Relaxed surfaces of Sr3V2O8 (R-3)

Miller indices refer to the conventional cell with roughly a = 5.6 Å, c = 20.1 Å. A slab's termination, or an adsorbate's site, needn't be the most stable one. Unless it was free, the lattice is the bulk crystal's, which may come from another functional.

A (01-15) slab (32 O, 12 Sr and 8 V atoms), relaxed in r2SCAN with the first 20 atoms held:
52
Lattice="5.6206 0 0 2.8103 10.5203 0 0 0 27.1056" pbc="T T F"
O 2.619 3.045 11.516
V 5.621 7.596 11.906
Sr 5.621 3.447 11.978
Sr 2.81 5.592 12.028
Sr 2.81 9.78 12.003
V 2.81 1.444 12.1
O 5.812 5.994 12.491
O 4.298 1.314 12.945
O 1.514 1.059 13.156
O 5.621 8.67 13.207
O 4.107 4.227 13.949
O 2.81 7.136 13.898
O 1.323 3.972 14.16
O 8.24 9.812 14.615
V 2.81 3.842 15.005
Sr 5.621 1.839 15.127
Sr 5.621 6.026 15.102
Sr 5.621 10.214 15.077
V 2.81 8.211 15.199
O 3.002 2.241 15.59
O 5.029 4.334 7.674
O 4.33 0.954 7.844
O 1.56 1.23 8.1
O 5.353 7.035 8.382
V 5.703 0.827 8.811
Sr 5.654 9.639 8.793
Sr 3.181 2.995 8.895
V 5.555 5.363 8.854
Sr 2.889 7.183 9.055
O 3.021 9.643 9.226
O 1.584 5.07 9.354
O 4.436 5.003 10.139
O 5.388 1.798 10.189
O 2.776 0.308 10.85
O 6.927 7.954 10.853
O 4.091 7.723 11.138
O 4.34 8.083 15.968
O 2.845 4.978 16.255
O 7.124 7.853 16.252
O 5.853 3.488 16.916
O 1.184 0.283 16.967
O 4.037 0.216 17.752
O 5.41 6.164 17.88
Sr 5.542 8.624 18.05
Sr 2.44 2.291 18.21
V 5.538 4.459 18.295
Sr 2.777 6.168 18.312
V 2.876 10.444 18.251
O 3.078 8.771 18.724
O 4.061 4.056 19.006
O 1.29 4.332 19.261
O 0.591 0.953 19.432

A (10-11) slab (48 O, 18 Sr and 12 V atoms), relaxed in r2SCAN with the first 28 atoms held:
78
Lattice="7.4427 0 0 -3.1981 10.409 0 0 0 29.5922" pbc="T T F"
Sr 2.122 2.17 12.431
Sr 4.245 7.374 12.431
Sr 5.919 3.656 13.384
Sr 0.599 8.861 13.384
O 4.382 1.454 13.544
O 1.006 4.26 13.545
O -0.938 6.659 13.544
O 3.128 9.464 13.545
O 0.007 1.604 13.867
O 2.129 6.808 13.867
O 3.737 4.546 13.955
O -1.583 9.751 13.955
V 2.218 5.165 14.353
V -3.102 10.37 14.353
V 4.149 1.343 15.24
V -1.172 6.548 15.24
O 2.63 1.963 15.637
O 4.752 7.167 15.637
O -1.082 4.905 15.726
O 1.04 10.109 15.726
O 5.361 2.249 16.048
O 1.984 5.054 16.049
O 0.041 7.453 16.048
O 4.107 10.259 16.049
Sr 0.448 2.852 16.208
Sr 2.57 8.057 16.208
Sr 4.245 4.339 17.161
Sr -1.076 9.544 17.161
Sr 7.408 0.014 8.306
O 6.175 2.058 8.821
Sr -1.589 6.55 8.841
O 3.737 7.913 8.832
O -0.987 9.681 8.78
Sr 3.746 1.594 8.865
O 1.402 2.172 8.912
O 4.22 4.489 8.865
O 0.912 7.293 8.899
O -0.058 4.629 9.133
O 1.972 9.933 9.129
V 0.009 2.993 9.506
V 2.158 8.238 9.484
V 4.116 4.398 10.534
V -1.155 9.567 10.47
O -2.71 10.192 10.792
O 4.215 2.728 11.027
O -1.093 7.945 11.002
O 2.68 5.023 11.143
O -0.087 2.833 11.227
O 5.4 5.345 11.209
O 2.107 8.108 11.211
O 3.221 0.11 11.278
Sr 0.513 5.895 11.395
Sr 5.766 0.679 11.508
Sr 5.921 0.625 18.084
Sr 0.533 5.818 18.197
O 1.024 1.194 18.314
O -1.061 3.605 18.382
O 3.089 6.368 18.384
O -1.633 6.69 18.449
O 1.134 8.88 18.366
O 2.139 3.769 18.59
O 4.274 8.985 18.565
O 3.756 1.521 18.801
V 2.202 2.146 19.122
V 4.373 7.315 19.058
V 6.331 3.475 20.108
V 1.038 8.72 20.087
O 6.517 1.78 20.463
O 1.105 7.084 20.459
O 0.134 4.42 20.693
O 4.269 7.224 20.728
O -0.356 9.541 20.68
Sr -2.699 10.119 20.727
O 2.034 2.032 20.812
O 4.752 3.8 20.761
Sr 2.635 5.163 20.751
O 2.314 9.655 20.771
Sr 4.28 1.29 21.286

A (11-20) slab (32 O, 12 Sr and 8 V atoms), relaxed in r2SCAN with the first 22 atoms held:
52
Lattice="7.4427 0 0 3.1981 8.7611 0 0 0 26.8059" pbc="T T F"
O 6.437 6.741 11.807
V 5.416 0.821 11.998
O 6.935 1.557 11.998
Sr 1.675 2.614 11.998
Sr 5.32 4.381 11.998
Sr 8.966 6.147 11.998
O 3.706 7.204 11.998
V 5.224 7.94 11.998
O 4.204 2.02 12.189
O 3.06 4.38 13.321
O 8.525 8.462 13.294
O 2.26 0.001 13.485
O 7.436 4.68 13.512
O 1.117 2.361 14.617
Sr 0 0 14.808
Sr 3.646 1.766 14.808
O 5.828 2.824 14.808
V 7.347 3.559 14.808
V 3.294 5.202 14.808
O 4.813 5.938 14.808
Sr 6.995 6.995 14.808
O 9.524 6.4 14.999
O 3.353 4.459 7.784
O 7.233 4.539 7.907
O 1.243 2.293 9.035
O 4.629 6.668 8.983
O 6.005 2.332 9.107
Sr 3.636 2.354 9.05
V 7.354 3.391 9.091
V 3.35 5.517 9.054
Sr 7.001 6.593 9.246
O 9.407 6.525 9.252
Sr 7.436 0.07 9.531
O 3.417 4.414 10.429
O 7.465 4.337 10.576
O 8.381 8.692 10.558
O 2.131 0.334 10.74
O 3.189 4.047 16.066
O 5.299 0.044 16.23
O 7.58 4.45 16.247
O 5.102 8.728 16.377
Sr 5.327 4.311 17.275
Sr 8.96 6.549 17.56
O 6.554 6.617 17.554
V 5.409 0.989 17.715
O 6.758 2.049 17.698
Sr 1.684 2.027 17.756
O 4.077 2.088 17.771
O 3.889 6.473 17.823
V 5.168 7.625 17.752
O 8.728 8.603 18.898
O 5.166 8.682 19.022

A (2 -1 -1 12) slab (64 O, 24 Sr and 16 V atoms), relaxed in r2SCAN with the first 44 atoms held:
104
Lattice="9.7351 0 0 3.245 13.0854 0 0 0 28.728" pbc="T T F"
O 1.623 1.128 12.016
V 9.735 10.935 12.027
Sr 8.113 1.014 12.206
O 4.868 0.901 12.397
V 9.735 4.179 12.386
O 8.128 10.808 12.613
O 9.097 5.748 12.659
O 3.898 5.77 12.672
Sr 11.358 7.198 12.809
Sr 3.245 10.331 13.042
O 6.475 6.72 13.238
O 5.506 11.78 13.192
O 10.704 11.758 13.179
V 1.623 0.264 13.465
O 6.49 3.542 13.454
Sr 3.245 3.428 13.645
O 9.735 3.315 13.835
V 4.868 6.593 13.824
O 9.75 0.137 14.052
O 4.23 8.162 14.097
O 8.766 8.185 14.111
Sr 6.49 9.612 14.248
Sr 8.113 12.745 14.48
O 2.592 1.087 14.617
O 7.128 1.109 14.631
O 11.342 9.134 14.676
V 6.49 2.678 14.904
O 1.623 5.956 14.893
Sr 8.113 5.843 15.083
O 4.868 5.729 15.274
V 9.735 9.007 15.263
O 4.883 2.551 15.49
O 3.898 10.599 15.549
O 9.097 10.576 15.536
Sr 11.358 12.026 15.686
Sr 9.735 2.074 15.919
O 2.26 3.524 16.069
O 7.459 3.501 16.056
O 6.475 11.548 16.115
V 1.623 5.093 16.342
O 6.49 8.371 16.331
Sr 3.245 8.257 16.522
O 9.735 8.143 16.712
V 4.868 11.421 16.701
O 10.196 7.439 8.054
O 11.898 11.584 8.393
Sr 6.782 0.2 8.8
O 10.887 4.727 8.871
O 4.306 8.812 8.916
O 4.788 12.867 8.957
V 10.015 6.211 9.176
Sr 11.633 9.166 9.382
V 3.261 12.36 9.463
O 4.362 0.606 9.67
O 8.411 6.07 9.799
O 8.928 0.756 9.851
Sr 1.154 2.399 9.906
Sr 3.191 5.421 10.275
O 5.375 6.655 10.304
V 4.864 8.302 10.399
O 6.48 2.065 10.455
O 10.96 6.907 10.461
O 9.737 11.792 10.571
Sr 6.259 11.813 10.793
V 4.866 1.687 10.884
O 3.998 3.18 10.891
O 3.497 11.418 10.869
O 6.138 9.298 11.082
O 8.869 3.28 11.224
Sr 6.726 4.643 11.173
O 3.427 8.409 11.358
Sr 8.121 7.833 11.548
O 10.341 9.364 11.693
O 1.616 4.275 11.854
O 9.742 4.996 16.874
O 4.261 12.993 17.035
Sr 3.237 1.438 17.18
O 7.931 0.862 17.37
O 2.489 5.991 17.504
Sr 4.632 4.628 17.555
O 8.465 13.059 17.646
O 7.359 6.091 17.837
V 6.492 7.584 17.844
Sr 8.344 10.543 17.935
O 11.106 10.938 17.859
O 4.865 10.565 18.157
V 6.494 0.969 18.329
O 10.133 2.365 18.267
O 4.877 7.206 18.273
O 5.983 2.616 18.424
Sr 8.167 3.85 18.453
Sr 10.203 6.872 18.822
O 2.946 3.201 18.929
O 2.429 8.515 18.877
O 6.996 8.666 19.058
Sr 9.46 0.105 19.346
V 11.342 9.997 19.265
V 1.342 3.06 19.552
O 7.051 0.459 19.812
O 9.815 9.49 19.771
O 10.206 4.544 19.857
Sr 4.576 9.071 19.928
O 2.704 10.773 20.335
O 1.161 1.832 20.674

A (01-12) slab (24 O, 9 Sr and 6 V atoms), relaxed in r2SCAN:
39
Lattice="5.6206 0 0 0 7.4427 0 0 0 28.2003" pbc="T T F"
O 5.09 0.761 7.518
Sr 2.869 1.519 8.143
O 4.941 5.564 8.285
V 5.45 7.087 8.735
O 1.528 7.195 9.208
O 1.502 3.099 9.521
O 4.203 2.915 9.732
Sr 3.019 5.216 9.908
O 4.373 0.024 10.07
V 0.088 3.219 10.492
O 5.599 4.739 11.243
Sr 2.853 1.547 11.504
O 0.288 2.043 11.74
O 2.571 6.47 12.097
Sr 5.62 6.972 12.295
O 2.856 3.753 12.517
V 2.815 5.251 13.288
O 4.086 1.118 13.771
O 1.305 0.898 14.13
Sr 0 3.198 14.1
O 4.316 5.498 14.071
O 1.535 5.278 14.429
V 2.806 1.145 14.912
O 2.764 2.644 15.684
Sr 0.001 6.867 15.905
O 3.05 7.369 16.104
O 5.332 4.353 16.461
Sr 2.767 4.849 16.696
O 0.022 1.657 16.957
V 5.532 3.177 17.708
O 1.247 6.373 18.13
Sr 2.601 1.181 18.292
O 1.418 3.481 18.468
O 4.119 3.297 18.679
O 4.092 6.644 18.992
V 0.171 6.752 19.465
O 0.68 0.832 19.915
Sr 2.752 4.877 20.058
O 0.53 5.635 20.683

A (2-1-13) slab (32 O, 12 Sr and 8 V atoms), relaxed in r2SCAN with the first 26 atoms held:
52
Lattice="7.4427 0 0 2.1223 9.501 0 0 0 27.1391" pbc="T T F"
Sr 1.675 6.276 11.25
O 7.436 1.68 11.31
O 3.06 1.648 11.665
V 7.347 3.346 11.707
O 4.204 6.72 11.689
O 6.935 6.763 12.188
Sr 5.32 0.474 12.274
O 5.828 3.686 12.36
V 5.416 7.103 12.841
O 1.117 3.729 12.858
O 2.26 8.801 12.883
O 5.327 8.769 13.237
Sr 3.646 4.173 13.298
Sr 1.675 1.288 13.841
O 2.116 6.193 13.902
O 4.204 1.732 14.281
O 5.183 6.162 14.256
V 2.026 7.86 14.298
O 6.935 1.776 14.779
Sr 7.443 4.988 14.865
O 7.95 8.199 14.951
V 5.416 2.115 15.432
O 3.239 8.243 15.45
O 2.26 3.813 15.474
O 5.327 3.782 15.829
Sr 5.768 8.687 15.889
O 7.764 9.416 7.868
Sr 6.968 1.731 8.827
O 7.035 6.782 8.864
O 2.061 1.931 9.191
V 7.501 8.387 9.168
O 4.848 2.649 9.566
Sr 5.406 5.262 9.992
O 9.053 8.452 10.039
V 3.248 2.602 10.209
O 6.318 9.058 10.227
O 7.526 4.213 10.262
O 3.071 4.269 10.653
Sr 3.9 9.246 10.776
Sr 3.543 5.717 16.363
O 2.249 1.193 16.486
O 5.237 1.249 16.877
V 2.073 2.859 16.93
O 8.567 5.905 16.912
Sr 7.357 0.2 17.147
O 5.833 6.511 17.1
O 7.915 2.813 17.573
O 3.259 3.531 17.948
V 7.384 6.576 17.971
Sr 5.795 3.731 18.312
O 7.85 8.181 18.275
O 7.121 5.546 19.271

A (0001) slab (16 O, 6 Sr and 4 V atoms), relaxed in r2SCAN:
26
Lattice="5.6206 0 0 -2.8103 4.8676 0 0 0 27.392" pbc="T T F"
Sr 0 0 7.853
O 3.153 0.051 8.275
O 1.278 2.111 8.275
O 4 2.705 8.275
V 2.81 1.623 8.856
O 0 0 10.143
Sr 0 3.245 10.279
O 2.81 1.623 10.555
V 0 0 11.835
O -0.171 1.61 12.389
O 1.502 3.914 12.389
O -1.33 4.211 12.389
Sr 2.81 1.623 12.975
Sr 0 3.245 14.417
O 4.141 0.657 15.003
O 1.309 0.953 15.003
O 2.981 3.258 15.003
V 0 0 15.557
O 0 3.245 16.837
Sr 2.81 1.623 17.113
O 0 0 17.25
V 0 3.245 18.536
O -1.189 2.162 19.117
O 1.532 2.756 19.117
O -0.343 4.816 19.117
Sr 0 0 19.539

A (22-43) slab (64 O, 24 Sr and 16 V atoms), relaxed in r2SCAN with the first 46 atoms held:
104
Lattice="9.7351 0 0 1.6225 13.6876 0 0 0 28.7735" pbc="T T F"
V 1.623 4.544 12.023
O 9.75 3.948 12.093
O 4.868 5.761 12.278
Sr 8.113 5.978 12.324
O 1.623 6.196 12.37
V 4.868 7.413 12.625
O 6.475 8.009 12.554
O 0.985 1.109 12.822
O 5.521 1.103 12.848
Sr 1.623 8.569 12.867
O 2.592 3.721 13.175
O 7.128 3.716 13.201
Sr 8.113 9.943 13.156
V 4.868 11.099 13.398
O 3.26 10.503 13.469
O 8.113 12.316 13.654
Sr 1.623 12.534 13.699
O 4.868 12.751 13.745
O 8.097 0.876 13.93
V 6.49 0.28 14
Sr 3.245 1.437 14.243
O 4.23 7.664 14.197
O 8.766 7.658 14.223
Sr 9.735 2.811 14.531
O 5.837 10.276 14.55
O 10.373 10.271 14.576
O 4.883 3.371 14.844
V 6.49 3.967 14.773
O 9.735 5.184 15.029
Sr 3.245 5.401 15.074
O 6.49 5.619 15.12
O 1.607 7.432 15.305
V 9.735 6.836 15.375
O 0.653 0.526 15.599
O 5.852 0.532 15.573
Sr 6.49 7.992 15.618
O 7.459 3.144 15.925
Sr 3.245 9.366 15.906
O 2.26 3.139 15.951
V 9.735 10.522 16.149
O 8.128 9.926 16.219
O 3.245 11.739 16.404
Sr 6.49 11.957 16.45
O 9.735 12.174 16.495
O 3.23 0.299 16.68
V 3.245 13.391 16.75
O 7.479 4.665 7.92
O 8.917 8.504 8.648
Sr 9.588 3.974 9.156
O 4.927 4.292 9.243
V 6.483 4.985 9.221
O 10.457 11.619 9.269
O 10.275 6.193 9.434
O 6.16 6.664 9.557
V 9.974 7.849 9.739
O 1.816 8.548 9.806
Sr 3.358 6.393 9.864
Sr 6.975 8.849 10.076
O 0.536 1.74 10.173
Sr 2.757 10.686 10.412
O 7.397 4.204 10.514
O 2.342 4.281 10.512
O 7.964 11.018 10.604
V 9.505 11.818 10.601
O 3.303 12.933 10.909
O 9.069 13.462 10.903
V 1.623 0.909 11.211
O 3.275 1.392 11.216
O 9.141 8.089 11.287
Sr 6.472 13.032 11.291
O 3.91 8.237 11.469
Sr 8.201 1.969 11.637
Sr 4.696 3.402 11.582
O 5.487 10.851 11.823
O 10.475 11.058 11.863
O 4.128 6.877 16.911
O 9.115 7.084 16.951
Sr 4.779 2.279 17.137
Sr 8.284 0.845 17.192
O 10.692 9.698 17.304
Sr 8.13 4.903 17.482
O 5.462 9.846 17.487
O 9.705 2.856 17.557
V 1.622 3.338 17.563
O 5.534 4.473 17.87
O 1.565 5.002 17.864
V 5.098 6.117 18.173
O 6.639 6.917 18.169
O 5.583 0.043 18.26
O 2.526 13.654 18.262
Sr 2.11 7.249 18.361
O 2.709 2.507 18.601
Sr 7.627 9.086 18.698
Sr 1.509 11.541 18.909
O 3.052 9.387 18.967
V 4.629 10.086 19.034
O 8.442 11.271 19.217
O 4.327 11.742 19.34
O 4.146 6.316 19.504
O 9.676 13.643 19.53
Sr 3.392 0.274 19.618
V 8.12 12.949 19.553
O 5.685 9.431 20.126
O 7.123 13.27 20.854

A (1 1 -2 12) slab (64 O, 24 Sr and 16 V atoms), relaxed in r2SCAN with the first 46 atoms held:
104
Lattice="9.7351 0 0 3.245 13.0854 0 0 0 28.728" pbc="T T F"
O 8.128 5.651 11.995
O 8.113 9.158 12.016
V 3.245 12.436 12.027
Sr 11.358 9.271 12.206
V 9.735 6.107 12.386
O 4.868 9.385 12.397
O 4.852 12.891 12.417
O 5.506 4.679 12.574
O 10.704 4.702 12.561
Sr 8.113 3.088 12.809
Sr 9.735 13.04 13.042
O 7.143 11.426 13.29
O 12.342 11.449 13.277
O 3.26 3.237 13.433
O 3.245 6.743 13.454
V 8.113 10.021 13.465
Sr 6.49 6.857 13.645
V 4.868 3.693 13.824
O 9.735 6.971 13.835
O 9.72 10.477 13.856
O 0.638 2.265 14.013
O 5.837 2.288 13.999
Sr 3.245 0.674 14.248
Sr 4.868 10.626 14.48
O 2.276 9.012 14.729
O 7.475 9.035 14.715
O 8.128 0.823 14.872
O 8.113 4.329 14.893
V 3.245 7.607 14.904
Sr 1.623 4.443 15.083
V 9.735 1.278 15.263
O 4.868 4.556 15.274
O 4.852 8.063 15.294
O 4.214 12.959 15.438
O 8.751 12.936 15.451
Sr 11.358 11.345 15.686
Sr 9.735 8.212 15.919
O 2.607 6.62 16.154
O 7.143 6.598 16.167
O 3.245 1.915 16.331
V 8.113 5.193 16.342
O 6.505 11.494 16.31
Sr 6.49 2.029 16.522
O 9.735 2.142 16.712
O 9.72 5.648 16.733
V 8.113 11.95 16.701
O 9.265 2.854 8.048
O 10.827 11.791 8.351
Sr 2.999 10.097 8.807
O 8.467 5.453 9.036
O 8.234 10.457 8.957
V 9.529 4.063 9.191
O 4.092 0.784 9.352
Sr 8.181 1.002 9.403
V 9.754 11.004 9.445
O 1.416 4.423 9.542
O 5.379 9.79 9.703
O 10.598 9.546 9.844
Sr 8.459 7.938 9.881
Sr 6.494 4.731 10.308
O 3.336 8.192 10.44
V 4.672 1.812 10.532
O 6.375 2.191 10.467
O 3.875 3.337 10.521
O 3.198 11.735 10.48
O 9.022 3.177 10.609
Sr 6.818 11.765 10.727
O 5.94 7.207 10.809
O 9.517 11.957 10.847
V 4.946 8.636 10.874
Sr 2.933 5.714 11.134
O 10.448 7.085 11.19
Sr 1.652 2.542 11.571
O 8.73 0.738 11.9
O 4.292 0.922 11.965
O 3.821 10.377 16.763
O 9.117 10.561 16.828
Sr 6.461 8.758 17.157
O 7.4 4.215 17.538
Sr 5.18 5.586 17.594
V 3.167 2.664 17.854
O 2.173 4.092 17.919
O 11.576 12.428 17.881
Sr 4.539 12.62 18.001
O 8.825 8.123 18.119
O 4.238 7.963 18.207
V 3.441 9.488 18.196
O 8.16 12.65 18.248
O 4.777 3.107 18.288
O 11.473 9.109 18.261
Sr 11.353 6.569 18.42
Sr 9.389 3.362 18.847
O 7.25 1.754 18.884
O 2.734 1.509 19.025
O 6.696 6.876 19.186
V 8.094 0.296 19.283
Sr 9.667 10.298 19.325
O 4.021 10.516 19.376
V 8.319 7.237 19.537
O 9.381 5.847 19.692
O 9.613 0.843 19.771
Sr 5.114 1.203 19.921
O 10.266 12.594 20.377
O 8.583 8.446 20.68

A (01-18) slab (40 O, 15 Sr and 10 V atoms), relaxed in r2SCAN with the first 25 atoms held:
65
Lattice="5.6206 0 0 0 14.6064 0 0 0 27.3449" pbc="T T F"
O 5.429 5.433 11.767
V 0 3.743 11.999
O 4.107 10.397 12.164
Sr 2.81 5.727 12.305
O 1.323 10.103 12.316
O 0 0.29 12.382
O 2.81 13.25 12.731
O 1.488 3.437 12.797
Sr 0 7.813 12.808
O 4.324 3.143 12.949
V 2.81 9.797 13.114
O 3.002 8.107 13.346
Sr 0 11.91 13.672
O 2.619 1.107 13.999
V 2.81 14.024 14.231
O 1.296 6.071 14.396
Sr 0 1.402 14.537
O 4.133 5.777 14.548
O 2.81 10.57 14.614
Sr 2.81 3.487 15.04
O 0 8.925 14.963
O 4.298 13.718 15.029
O 1.514 13.424 15.181
V 0 5.471 15.346
O 0.191 3.782 15.578
O 1.507 4.101 7.729
O 4.384 4.425 7.998
O 2.177 7.535 8.248
Sr 0.005 2.218 8.327
V 2.906 3.932 8.675
O 3.115 2.257 8.966
Sr 0.361 5.926 9.181
O 2.515 10.02 9.501
V 2.702 8.276 9.624
O 1.129 0.153 9.842
O 2.559 4.768 10.141
O 4.346 7.89 10.066
Sr 0.032 9.968 10.213
O 4.019 14.362 10.157
O 0.068 2.918 10.536
Sr 2.725 12.301 10.578
O 1.564 7.708 10.803
V 5.544 14.137 10.85
O 0.177 12.395 10.952
Sr 2.684 1.642 11.343
Sr 2.936 7.572 16.002
O 5.443 11.426 16.393
O 4.057 1.507 16.542
V 0.077 9.683 16.495
O 5.553 6.297 16.809
Sr 2.896 11.52 16.767
Sr 5.588 13.853 17.132
O 3.062 4.446 17.204
O 1.601 9.459 17.188
O 1.274 1.325 17.279
O 4.492 9.062 17.503
V 2.918 0.938 17.721
O 3.106 13.801 17.844
Sr 5.259 3.288 18.164
O 2.506 6.957 18.379
V 2.714 5.282 18.67
Sr 5.616 6.997 19.018
O 3.443 1.68 19.097
O 1.237 4.79 19.347
O 4.113 5.113 19.616

A (12-38) slab (56 O, 21 Sr and 14 V atoms), relaxed in r2SCAN with the first 41 atoms held:
91
Lattice="9.3265 0 0 2.5521 13.238 0 0 0 27.8823" pbc="T T F"
O 1.546 1.411 11.656
O 6.946 1.741 11.774
O 10.59 6.613 11.831
Sr 5.461 9.954 11.882
O 3.328 8.463 11.99
V 2.629 0.152 12.086
O 9.278 3.728 12.153
Sr 2.552 3.692 12.457
O 5.153 3.656 12.761
V 2.476 7.233 12.828
O 4.328 12.16 12.924
Sr 2.195 10.669 13.032
O 3.841 0.772 13.083
O 7.485 5.644 13.14
O 3.559 5.974 13.258
O 7.203 10.845 13.315
Sr 8.849 0.949 13.367
O 9.267 12.696 13.474
V 8.568 4.385 13.57
O 5.891 7.961 13.637
Sr 8.491 7.925 13.941
O 1.766 7.889 14.245
V 8.415 11.465 14.312
O 7.716 3.154 14.408
Sr 5.582 1.663 14.516
O 9.78 5.005 14.567
O 4.098 9.877 14.624
O 9.498 10.206 14.742
O 1.264 1.84 14.799
Sr 5.461 5.181 14.851
O 3.328 3.69 14.958
V 5.181 8.617 15.054
O 2.504 12.194 15.121
Sr 5.104 12.158 15.425
O 7.705 12.122 15.73
V 2.476 2.46 15.797
O 4.328 7.387 15.893
Sr 2.195 5.896 16
O 7.485 0.871 16.109
O 6.393 9.237 16.051
O 3.559 1.201 16.226
O 3.302 3.801 7.99
O 1.95 6.284 8.813
O 0.622 0.193 9.041
O 10.634 11.244 8.993
Sr 2.768 1.533 9.073
V 2.641 4.758 9.183
O 9.055 8.204 9.302
Sr 2.053 8.739 9.685
O 1.31 3.734 9.764
V 2.494 12.033 9.849
Sr 9.056 5.785 10.212
O 7.409 10.399 10.248
Sr 8.874 2.103 10.255
O 4.73 2.131 10.354
O 3.506 10.743 10.395
O 6.811 4.138 10.46
O 3.723 4.946 10.508
V 8.365 9.054 10.6
O 5.923 12.807 10.679
Sr 8.414 12.56 11.125
V 5.846 2.973 11.3
O 11.035 12.702 11.262
O 7.344 7.886 11.365
Sr 5.523 6.161 11.636
O 9.68 9.541 11.616
Sr 2.133 9.689 16.246
O 7.303 6.309 16.266
O 9.639 7.964 16.518
O 5.947 3.148 16.621
V 11.137 12.877 16.583
Sr 8.569 3.29 16.757
O 1.734 3.043 17.203
V 8.618 6.796 17.282
O 3.933 10.904 17.374
O 10.172 11.712 17.422
O 0.375 0.481 17.528
O 4.15 5.107 17.487
Sr 5.557 0.509 17.628
O 9.574 5.451 17.634
Sr 7.927 10.065 17.67
V 5.162 3.817 18.033
O 6.346 12.116 18.118
Sr 5.604 7.111 18.198
O 7.928 7.646 18.58
V 5.016 11.092 18.699
Sr 2.337 1.079 18.809
O 4.482 2.419 18.841
O 6.349 4.606 18.889
O 5.706 9.566 19.07
O 4.354 12.049 19.893

A (0 1 -1 11) slab (56 O, 21 Sr and 14 V atoms), relaxed in r2SCAN with the first 39 atoms held:
91
Lattice="5.6206 0 0 2.8103 19.0632 0 0 0 29.0118" pbc="T T F"
O 5.812 11.602 12.026
V 5.621 13.306 11.994
O 5.621 16.781 12.018
Sr 2.81 4.803 12.423
O 1.488 2.471 12.644
O 4.324 2.161 12.76
O 4.107 9.457 12.831
Sr 2.81 15.34 12.796
O 6.943 9.147 12.947
Sr 5.621 6.815 13.168
O 2.619 0.016 13.565
O 5.621 13.899 13.574
V 5.621 17.374 13.598
O 3.002 7.044 13.736
V 2.81 8.749 13.704
O 2.81 12.224 13.728
Sr 5.621 0.245 14.134
O 7.108 16.977 14.354
O 1.296 4.899 14.541
Sr 5.621 10.783 14.506
O 4.324 16.667 14.471
O 4.133 4.589 14.657
Sr 2.81 2.258 14.878
O 2.81 9.342 15.284
V 2.81 12.817 15.308
O 2.619 14.522 15.276
O 5.812 2.487 15.446
V 5.621 4.192 15.414
O 5.621 7.667 15.438
Sr 5.621 14.751 15.844
O 4.298 12.42 16.065
Sr 2.81 6.226 16.216
O 7.135 12.109 16.181
O 4.107 0.342 16.251
O 1.323 0.032 16.368
Sr 2.81 16.764 16.588
O 5.621 4.785 16.994
V 5.621 8.26 17.018
O 5.429 9.964 16.986
O 1.499 3.71 7.707
O 4.357 4.036 7.963
Sr 5.592 1.797 8.086
V 2.9 3.489 8.639
O 2.121 7.169 8.587
O 3.134 1.8 8.836
O 3.727 18.72 9.174
Sr 5.953 5.366 9.35
O 6.683 18.024 9.698
Sr 5.522 15.904 9.886
V 2.677 7.709 10.038
O 2.57 4.289 10.13
O 2.505 9.468 10.146
V 2.684 17.882 10.222
O 5.736 2.352 10.347
O 3.095 16.21 10.26
O 4.323 7.267 10.409
Sr 5.657 9.254 10.843
Sr 2.516 0.732 10.985
O 6.921 13.951 11.111
O 1.537 7.029 11.155
O 4.169 13.691 11.199
Sr 2.755 11.582 11.467
O 2.928 18.51 11.798
V 5.619 2.911 11.921
O 5.411 4.642 11.877
O 5.83 16.924 17.134
V 5.623 18.655 17.091
O 2.693 3.056 17.214
Sr 2.865 9.984 17.545
O 1.451 7.875 17.813
O 4.32 7.615 17.901
O 4.084 14.537 17.857
Sr 0.294 1.771 18.027
Sr 5.584 12.312 18.169
O 6.918 14.299 18.603
O 2.695 0.151 18.665
V 2.937 3.684 18.79
O 2.525 5.356 18.752
O 3.116 12.099 18.866
O 3.051 17.277 18.882
V 2.943 13.857 18.974
Sr 5.719 5.662 19.125
O 4.558 3.542 19.314
Sr 5.288 16.2 19.661
O 1.894 2.846 19.838
O 5.297 0.703 20.176
O 3.499 14.397 20.425
V 2.72 18.078 20.373
Sr 2.839 0.706 20.926
O 6.885 17.53 21.048
O 4.122 17.856 21.304
